Relaxed surfaces of SiMnFe14 (Pm-3m)

Miller indices refer to the conventional cell with roughly a = 5.7 Å. A slab's termination, or an adsorbate's site, needn't be the most stable one. Unless it was free, the lattice is the bulk crystal's, which may come from another functional.

A (110) slab (42 Fe, 3 Mn and 3 Si atoms, net moment 123.5 μB), relaxed in r2SCAN with the first 24 atoms held:
48
Lattice="5.7468 0 0 0 8.1273 0 0 0 24.4603" pbc="T T F"
Mn 2.873 4.064 5.651
Si 0 0 5.801
Fe 2.873 0 5.881
Fe 0 4.064 5.949
Fe 1.371 1.982 5.992
Fe 4.375 1.982 5.992
Fe 1.371 6.146 5.992
Fe 4.375 6.146 5.992
Fe 1.424 0 7.89
Fe 4.323 0 7.89
Fe 2.873 2.032 7.938
Fe 1.449 4.064 7.901
Fe 4.298 4.064 7.901
Fe 2.873 6.096 7.938
Fe 0 2.045 7.965
Fe 0 6.082 7.965
Fe 0 0 9.954
Mn 2.873 0 9.954
Fe 1.422 2.053 9.954
Fe 4.325 2.053 9.954
Si 0 4.064 9.954
Fe 2.873 4.064 9.954
Fe 1.422 6.074 9.954
Fe 4.325 6.074 9.954
Fe 1.407 0 12.011
Fe 4.34 0 12.011
Fe 0 2.039 11.97
Fe 2.873 2.027 11.971
Fe 1.433 4.064 11.966
Fe 4.314 4.064 11.966
Fe 0 6.089 11.97
Fe 2.873 6.1 11.971
Fe 2.873 0 14.012
Fe 1.421 2.002 13.998
Fe 4.326 2.002 13.998
Fe 0 4.064 13.991
Fe 1.421 6.125 13.998
Fe 4.326 6.125 13.998
Si 0 0 14.064
Mn 2.873 4.064 14.079
Fe 1.508 0 16.047
Fe 4.238 0 16.047
Fe 0 1.96 15.95
Fe 2.873 2.074 15.958
Fe 2.873 6.053 15.958
Fe 0 6.167 15.95
Fe 1.308 4.064 16.076
Fe 4.439 4.064 16.076

A (110) slab (42 Fe, 3 Mn and 3 Si atoms, net moment 123.6 μB), relaxed in r2SCAN with the first 24 atoms held:
48
Lattice="5.7468 0 0 0 8.1273 0 0 0 24.4603" pbc="T T F"
Fe 1.505 0 5.913
Fe 4.242 0 5.913
Fe 1.311 4.064 5.881
Fe 4.435 4.064 5.881
Fe 0 1.962 6
Fe 2.873 2.074 5.994
Fe 2.873 6.054 5.994
Fe 0 6.165 6
Si 0 0 7.908
Fe 2.873 0 7.944
Mn 2.873 4.064 7.884
Fe 1.421 2.002 7.953
Fe 4.326 2.002 7.953
Fe 0 4.064 7.963
Fe 1.421 6.125 7.953
Fe 4.326 6.125 7.953
Fe 1.422 0 9.954
Fe 4.325 0 9.954
Fe 0 2.032 9.975
Fe 2.873 2.032 9.975
Fe 1.422 4.064 9.996
Fe 4.325 4.064 9.996
Fe 0 6.095 9.975
Fe 2.873 6.095 9.975
Fe 0 0 12.008
Mn 2.873 0 12.001
Fe 1.428 2.062 11.986
Fe 4.318 2.062 11.986
Si 0 4.064 12.049
Fe 2.873 4.064 12.019
Fe 1.428 6.065 11.986
Fe 4.318 6.065 11.986
Fe 2.873 2.029 14.012
Fe 0 2.05 13.98
Fe 0 6.077 13.98
Fe 2.873 6.099 14.012
Fe 1.421 0 14.064
Fe 4.325 0 14.064
Fe 1.455 4.064 14.07
Fe 4.292 4.064 14.07
Fe 1.37 1.98 15.954
Fe 4.377 1.98 15.954
Fe 0 4.064 16.014
Fe 1.37 6.147 15.954
Fe 4.377 6.147 15.954
Fe 2.873 0 16.073
Si 0 0 16.163
Mn 2.873 4.064 16.325

A (110) slab with H added as an adsorbate (84 Fe, 1 H, 6 Mn and 6 Si atoms, net moment 248.3 μB), relaxed in r2SCAN with the first 48 atoms held:
97
Lattice="5.7468 8.1273 0 -5.7468 8.1273 0 0 0 24.4603" pbc="T T F"
Mn -2.873 4.064 5.651
Mn 2.873 4.064 5.651
Si 0 0 5.801
Si 0 8.127 5.801
Fe 0 4.064 5.949
Fe -2.873 8.127 5.881
Fe 2.873 8.127 5.881
Fe 0 12.191 5.949
Fe -1.371 1.982 5.992
Fe 1.371 1.982 5.992
Fe -1.371 6.146 5.992
Fe 1.371 6.146 5.992
Fe -1.371 10.109 5.992
Fe 1.371 10.109 5.992
Fe -1.371 14.273 5.992
Fe 1.371 14.273 5.992
Fe -1.449 4.064 7.901
Fe 1.449 4.064 7.901
Fe -2.873 6.096 7.938
Fe 2.873 6.096 7.938
Fe -4.323 8.127 7.89
Fe -1.424 8.127 7.89
Fe 1.424 8.127 7.89
Fe 4.323 8.127 7.89
Fe -2.873 10.159 7.938
Fe 2.873 10.159 7.938
Fe -1.449 12.191 7.901
Fe 1.449 12.191 7.901
Fe 0 2.045 7.965
Fe 0 6.082 7.965
Fe 0 10.173 7.965
Fe 0 14.209 7.965
Fe 0 0 9.954
Fe -1.422 2.053 9.954
Fe 1.422 2.053 9.954
Fe -2.873 4.064 9.954
Si 0 4.064 9.954
Fe 2.873 4.064 9.954
Fe -1.422 6.074 9.954
Fe 1.422 6.074 9.954
Mn -2.873 8.127 9.954
Fe 0 8.127 9.954
Mn 2.873 8.127 9.954
Fe -1.422 10.18 9.954
Fe 1.422 10.18 9.954
Si 0 12.191 9.954
Fe -1.422 14.202 9.954
Fe 1.422 14.202 9.954
Fe 0.002 2.037 11.974
Fe -1.434 4.061 11.972
Fe 1.433 4.063 11.97
Fe -2.873 6.096 11.974
Fe -0.002 6.086 11.972
Fe 2.873 6.1 11.974
Fe -4.342 8.125 12.009
Fe -1.405 8.125 12.009
Fe 1.405 8.126 12.017
Fe 4.342 8.126 12.017
Fe -2.873 10.155 11.972
Fe -0.002 10.165 11.974
Fe 2.873 10.152 11.975
Fe -1.433 12.191 11.97
Fe 1.434 12.188 11.972
Fe 0.002 14.213 11.972
Fe -0.001 4.06 13.997
Fe -4.324 6.114 14
Fe -1.423 6.114 14
Fe 1.418 6.127 13.999
Fe 4.329 6.127 13.999
Fe -2.873 8.124 13.999
Fe 2.873 8.125 14.019
Fe -4.321 10.131 14.002
Fe -1.425 10.131 14.002
Fe 1.418 10.122 14.001
Fe 4.329 10.122 14.001
Fe 0.001 12.187 13.997
Mn 2.873 4.068 14.085
Si -5.726 8.125 14.079
Si -0.021 8.125 14.079
Mn 2.873 12.183 14.094
Fe 0.014 1.955 15.96
Fe -2.873 6.071 15.992
Fe 2.873 6.054 15.96
Fe 0.001 6.161 15.958
Fe 1.502 8.125 16.049
Fe 4.245 8.125 16.049
Fe -0.014 10.082 15.96
Fe -2.873 10.207 15.968
Fe 2.873 10.195 15.957
Fe -0.001 14.288 15.958
Fe -1.309 4.067 16.087
Fe 1.308 4.057 16.081
Fe -4.239 8.112 16.051
Fe -1.508 8.112 16.051
Fe -1.308 12.185 16.081
Fe 1.309 12.194 16.087
H -2.873 7.562 17.06

A (110) slab with H added as an adsorbate (84 Fe, 1 H, 6 Mn and 6 Si atoms, net moment 248 μB), relaxed in r2SCAN with the first 48 atoms held:
97
Lattice="5.7468 8.1273 0 -5.7468 8.1273 0 0 0 24.4603" pbc="T T F"
Mn -2.873 4.064 5.651
Mn 2.873 4.064 5.651
Si 0 0 5.801
Si 0 8.127 5.801
Fe 0 4.064 5.949
Fe -2.873 8.127 5.881
Fe 2.873 8.127 5.881
Fe 0 12.191 5.949
Fe -1.371 1.982 5.992
Fe 1.371 1.982 5.992
Fe -1.371 6.146 5.992
Fe 1.371 6.146 5.992
Fe -1.371 10.109 5.992
Fe 1.371 10.109 5.992
Fe -1.371 14.273 5.992
Fe 1.371 14.273 5.992
Fe -1.449 4.064 7.901
Fe 1.449 4.064 7.901
Fe -2.873 6.096 7.938
Fe 2.873 6.096 7.938
Fe -4.323 8.127 7.89
Fe -1.424 8.127 7.89
Fe 1.424 8.127 7.89
Fe 4.323 8.127 7.89
Fe -2.873 10.159 7.938
Fe 2.873 10.159 7.938
Fe -1.449 12.191 7.901
Fe 1.449 12.191 7.901
Fe 0 2.045 7.965
Fe 0 6.082 7.965
Fe 0 10.173 7.965
Fe 0 14.209 7.965
Fe 0 0 9.954
Fe -1.422 2.053 9.954
Fe 1.422 2.053 9.954
Fe -2.873 4.064 9.954
Si 0 4.064 9.954
Fe 2.873 4.064 9.954
Fe -1.422 6.074 9.954
Fe 1.422 6.074 9.954
Mn -2.873 8.127 9.954
Fe 0 8.127 9.954
Mn 2.873 8.127 9.954
Fe -1.422 10.18 9.954
Fe 1.422 10.18 9.954
Si 0 12.191 9.954
Fe -1.422 14.202 9.954
Fe 1.422 14.202 9.954
Fe -0.004 2.037 11.971
Fe -1.435 4.065 11.969
Fe 1.43 4.063 11.969
Fe -2.876 6.097 11.973
Fe -0.002 6.089 11.973
Fe 2.873 6.099 11.972
Fe -4.339 8.126 12.007
Fe -1.408 8.125 12.007
Fe 1.409 8.127 12.013
Fe 4.339 8.124 12.009
Fe -2.873 10.154 11.971
Fe -0.002 10.162 11.977
Fe 2.878 10.153 11.978
Fe -1.432 12.189 11.968
Fe 1.433 12.188 11.972
Fe 0.001 14.215 11.975
Fe -1.41 2 14.013
Fe 1.416 2.005 13.987
Fe 0.001 4.065 14.001
Fe -4.324 6.118 14.008
Fe -1.425 6.123 14.003
Fe 1.419 6.125 14
Fe 4.326 6.121 14.001
Fe -2.878 8.124 14.005
Fe 2.876 8.128 14.015
Fe -1.431 10.129 14.011
Fe 1.42 10.128 14.001
Fe -0.003 12.185 14
Mn 2.872 4.064 14.074
Si -0.005 8.129 14.063
Mn 2.875 12.183 14.088
Si 0 16.245 14.056
Fe 0.004 1.958 15.984
Fe -2.88 6.053 15.968
Fe 2.881 6.051 15.956
Fe -0.006 6.165 15.954
Fe -4.245 8.129 16.032
Fe -1.51 8.123 16.04
Fe -0.007 10.082 15.956
Fe -2.89 10.189 15.986
Fe 2.88 10.194 15.957
Fe -0.001 14.285 15.96
Fe -1.31 4.058 16.088
Fe 1.324 4.09 16.07
Fe 1.508 8.123 16.052
Fe 4.244 8.123 16.05
Fe -1.328 12.175 16.081
Fe 1.301 12.18 16.086
H -4.319 9.654 16.984

A (110) slab with CH3 added as an adsorbate (1 C, 84 Fe, 3 H, 6 Mn and 6 Si atoms, net moment 247.8 μB), relaxed in r2SCAN with the first 48 atoms held:
100
Lattice="5.7468 8.1273 0 -5.7468 8.1273 0 0 0 24.4603" pbc="T T F"
Mn -2.873 4.064 5.651
Mn 2.873 4.064 5.651
Si 0 0 5.801
Si 0 8.127 5.801
Fe 0 4.064 5.949
Fe -2.873 8.127 5.881
Fe 2.873 8.127 5.881
Fe 0 12.191 5.949
Fe -1.371 1.982 5.992
Fe 1.371 1.982 5.992
Fe -1.371 6.146 5.992
Fe 1.371 6.146 5.992
Fe -1.371 10.109 5.992
Fe 1.371 10.109 5.992
Fe -1.371 14.273 5.992
Fe 1.371 14.273 5.992
Fe -1.449 4.064 7.901
Fe 1.449 4.064 7.901
Fe -2.873 6.096 7.938
Fe 2.873 6.096 7.938
Fe -4.323 8.127 7.89
Fe -1.424 8.127 7.89
Fe 1.424 8.127 7.89
Fe 4.323 8.127 7.89
Fe -2.873 10.159 7.938
Fe 2.873 10.159 7.938
Fe -1.449 12.191 7.901
Fe 1.449 12.191 7.901
Fe 0 2.045 7.965
Fe 0 6.082 7.965
Fe 0 10.173 7.965
Fe 0 14.209 7.965
Fe 0 0 9.954
Fe -1.422 2.053 9.954
Fe 1.422 2.053 9.954
Fe -2.873 4.064 9.954
Si 0 4.064 9.954
Fe 2.873 4.064 9.954
Fe -1.422 6.074 9.954
Fe 1.422 6.074 9.954
Mn -2.873 8.127 9.954
Fe 0 8.127 9.954
Mn 2.873 8.127 9.954
Fe -1.422 10.18 9.954
Fe 1.422 10.18 9.954
Si 0 12.191 9.954
Fe -1.422 14.202 9.954
Fe 1.422 14.202 9.954
Fe 0 2.041 11.969
Fe -1.436 4.062 11.97
Fe 1.436 4.062 11.97
Fe -2.874 6.099 11.97
Fe 0 6.084 11.975
Fe 2.874 6.099 11.97
Fe -4.338 8.127 12.011
Fe -1.406 8.125 12.016
Fe 1.406 8.125 12.016
Fe 4.338 8.127 12.011
Fe -2.869 10.153 11.974
Fe 0 10.164 11.974
Fe 2.869 10.153 11.974
Fe -1.429 12.189 11.97
Fe 1.429 12.189 11.97
Fe 0 14.217 11.968
Fe -1.418 2.007 13.993
Fe 1.418 2.007 13.993
Fe 0 4.064 14.004
Fe -4.329 6.125 13.992
Fe -1.425 6.118 14
Fe 1.425 6.118 14
Fe 4.329 6.125 13.991
Fe -2.877 8.125 14.015
Fe 2.877 8.125 14.016
Fe -1.413 10.123 14.005
Fe 1.413 10.123 14.005
Fe 0 12.185 14.01
Si 0 0.005 14.06
Si 0 8.12 14.088
Mn -2.856 12.188 14.076
Mn 2.856 12.188 14.075
Fe 0 6.164 15.95
Fe -2.888 10.195 15.933
Fe 2.887 10.195 15.933
Fe 0 14.302 15.93
Fe 0 1.972 15.96
Fe -2.892 6.04 15.96
Fe 2.892 6.04 15.96
Fe 0 10.087 16.005
Fe -1.336 4.071 16.079
Fe 1.336 4.072 16.079
Fe -4.247 8.127 16.052
Fe -1.512 8.123 16.056
Fe 1.512 8.123 16.057
Fe 4.247 8.127 16.052
Fe -1.356 12.164 16.119
Fe 1.356 12.165 16.117
C 0.003 11.584 17.728
H 0.003 10.58 18.18
H -0.864 12.11 18.175
H 0.877 12.106 18.169

A (110) slab with CH3 added as an adsorbate (1 C, 84 Fe, 3 H, 6 Mn and 6 Si atoms, net moment 247.9 μB), relaxed in r2SCAN with the first 48 atoms held:
100
Lattice="5.7468 8.1273 0 -5.7468 8.1273 0 0 0 24.4603" pbc="T T F"
Fe -1.311 4.064 5.881
Fe 1.311 4.064 5.881
Fe -4.242 8.127 5.913
Fe -1.505 8.127 5.913
Fe 1.505 8.127 5.913
Fe 4.242 8.127 5.913
Fe -1.311 12.191 5.881
Fe 1.311 12.191 5.881
Fe 0 1.962 6
Fe -2.873 6.054 5.994
Fe 2.873 6.054 5.994
Fe 0 6.165 6
Fe 0 10.089 6
Fe -2.873 10.201 5.994
Fe 2.873 10.201 5.994
Fe 0 14.292 6
Si 0 0 7.908
Mn -2.873 4.064 7.884
Mn 2.873 4.064 7.884
Fe -2.873 8.127 7.944
Si 0 8.127 7.908
Fe 2.873 8.127 7.944
Fe 0 4.064 7.963
Fe -4.326 6.125 7.953
Fe -1.421 6.125 7.953
Fe 1.421 6.125 7.953
Fe 4.326 6.125 7.953
Fe -4.326 10.129 7.953
Fe -1.421 10.129 7.953
Fe 1.421 10.129 7.953
Fe 4.326 10.129 7.953
Fe 0 12.191 7.963
Fe 0 2.032 9.975
Fe -1.422 4.064 9.996
Fe 1.422 4.064 9.996
Fe -2.873 6.095 9.975
Fe 0 6.095 9.975
Fe 2.873 6.095 9.975
Fe -4.325 8.127 9.954
Fe -1.422 8.127 9.954
Fe 1.422 8.127 9.954
Fe 4.325 8.127 9.954
Fe -2.873 10.159 9.975
Fe 0 10.159 9.975
Fe 2.873 10.159 9.975
Fe -1.422 12.191 9.996
Fe 1.422 12.191 9.996
Fe 0 14.223 9.975
Fe -1.428 2.064 11.989
Fe 1.425 2.059 11.976
Fe 2.862 4.067 12.019
Fe -1.421 6.068 11.989
Fe 1.425 6.072 11.994
Mn -2.87 8.129 11.998
Fe -0.001 8.132 12.006
Mn 2.878 8.129 12.009
Fe 5.744 8.127 12.005
Fe -1.429 10.193 11.983
Fe 1.427 10.189 11.994
Fe 2.871 12.192 12.027
Fe -1.432 14.194 11.989
Fe 1.425 14.194 11.983
Si 0.007 4.065 12.053
Si 0.011 12.193 12.058
Fe 0.008 2.064 13.975
Fe -2.871 6.103 13.999
Fe 0.008 6.086 14.001
Fe 2.861 6.111 14.037
Fe -4.333 8.125 14.038
Fe -2.878 10.165 14.002
Fe -0.009 10.184 13.986
Fe 2.881 10.155 14.029
Fe 0.001 14.2 13.98
Fe -1.444 4.067 14.068
Fe 1.442 4.072 14.09
Fe -1.433 8.132 14.076
Fe 1.415 8.133 14.055
Fe 4.331 8.132 14.097
Fe -1.465 12.201 14.052
Fe 1.455 12.189 14.117
Fe 1.39 2.012 15.937
Fe -1.398 6.203 15.936
Fe 4.388 6.232 15.945
Fe -1.321 1.93 15.954
Fe -1.401 10.1 15.955
Fe 1.349 10.175 15.958
Fe -0.101 12.209 16.039
Fe 1.398 14.216 15.951
Fe -0.042 4.1 16.079
Fe 1.338 6.129 16.078
Fe -2.975 8.131 16.065
Si 0.048 8.152 16.12
Fe 2.748 8.151 16.074
Si -5.623 8.119 16.184
Mn -2.758 4.044 16.345
Mn 2.911 4.133 16.27
C 1.315 4.729 17.782
H 0.429 4.123 18.084
H 2.155 4.183 18.258
H 1.23 5.662 18.352

A (110) slab (84 Fe, 6 Mn and 6 Si atoms, net moment 248.5 μB), relaxed in r2SCAN with the first 48 atoms held:
96
Lattice="5.7468 8.1273 0 -5.7468 8.1273 0 0 0 24.4603" pbc="T T F"
Mn -2.873 4.064 5.651
Mn 2.873 4.064 5.651
Si 0 0 5.801
Si 0 8.127 5.801
Fe 0 4.064 5.949
Fe -2.873 8.127 5.881
Fe 2.873 8.127 5.881
Fe 0 12.191 5.949
Fe -1.371 1.982 5.992
Fe 1.371 1.982 5.992
Fe -1.371 6.146 5.992
Fe 1.371 6.146 5.992
Fe -1.371 10.109 5.992
Fe 1.371 10.109 5.992
Fe -1.371 14.273 5.992
Fe 1.371 14.273 5.992
Fe -1.449 4.064 7.901
Fe 1.449 4.064 7.901
Fe -2.873 6.096 7.938
Fe 2.873 6.096 7.938
Fe -4.323 8.127 7.89
Fe -1.424 8.127 7.89
Fe 1.424 8.127 7.89
Fe 4.323 8.127 7.89
Fe -2.873 10.159 7.938
Fe 2.873 10.159 7.938
Fe -1.449 12.191 7.901
Fe 1.449 12.191 7.901
Fe 0 2.045 7.965
Fe 0 6.082 7.965
Fe 0 10.173 7.965
Fe 0 14.209 7.965
Fe 0 0 9.954
Fe -1.422 2.053 9.954
Fe 1.422 2.053 9.954
Fe -2.873 4.064 9.954
Si 0 4.064 9.954
Fe 2.873 4.064 9.954
Fe -1.422 6.074 9.954
Fe 1.422 6.074 9.954
Mn -2.873 8.127 9.954
Fe 0 8.127 9.954
Mn 2.873 8.127 9.954
Fe -1.422 10.18 9.954
Fe 1.422 10.18 9.954
Si 0 12.191 9.954
Fe -1.422 14.202 9.954
Fe 1.422 14.202 9.954
Fe 0 2.038 11.971
Fe -1.434 4.063 11.969
Fe 1.434 4.063 11.969
Fe -2.874 6.1 11.972
Fe 0 6.088 11.972
Fe 2.873 6.1 11.972
Fe -4.34 8.127 12.013
Fe -1.407 8.126 12.013
Fe 1.407 8.126 12.013
Fe 4.34 8.127 12.013
Fe -2.873 10.153 11.972
Fe 0 10.165 11.972
Fe 2.873 10.153 11.972
Fe -1.434 12.19 11.969
Fe 1.434 12.19 11.969
Fe 0 14.215 11.971
Fe 0 4.062 13.994
Fe -4.326 6.123 13.999
Fe -1.421 6.123 14
Fe 1.421 6.123 14
Fe 4.326 6.124 13.999
Fe -2.874 8.126 14.016
Fe 2.874 8.126 14.016
Fe -4.326 10.129 13.999
Fe -1.42 10.128 14
Fe 1.42 10.128 14
Fe 4.326 10.129 13.999
Fe 0 12.19 13.995
Si 0 -0.001 14.071
Si 0 8.125 14.07
Mn -2.872 12.189 14.086
Mn 2.873 12.189 14.085
Fe 0 1.957 15.954
Fe -2.875 6.05 15.96
Fe 2.875 6.05 15.96
Fe 0 6.167 15.955
Fe 0 10.083 15.956
Fe -2.875 10.2 15.957
Fe 2.874 10.201 15.957
Fe 0 14.295 15.954
Fe -1.304 4.062 16.082
Fe 1.304 4.062 16.082
Fe -4.237 8.126 16.057
Fe -1.509 8.124 16.055
Fe 1.509 8.124 16.056
Fe 4.237 8.126 16.057
Fe -1.303 12.187 16.086
Fe 1.303 12.188 16.083
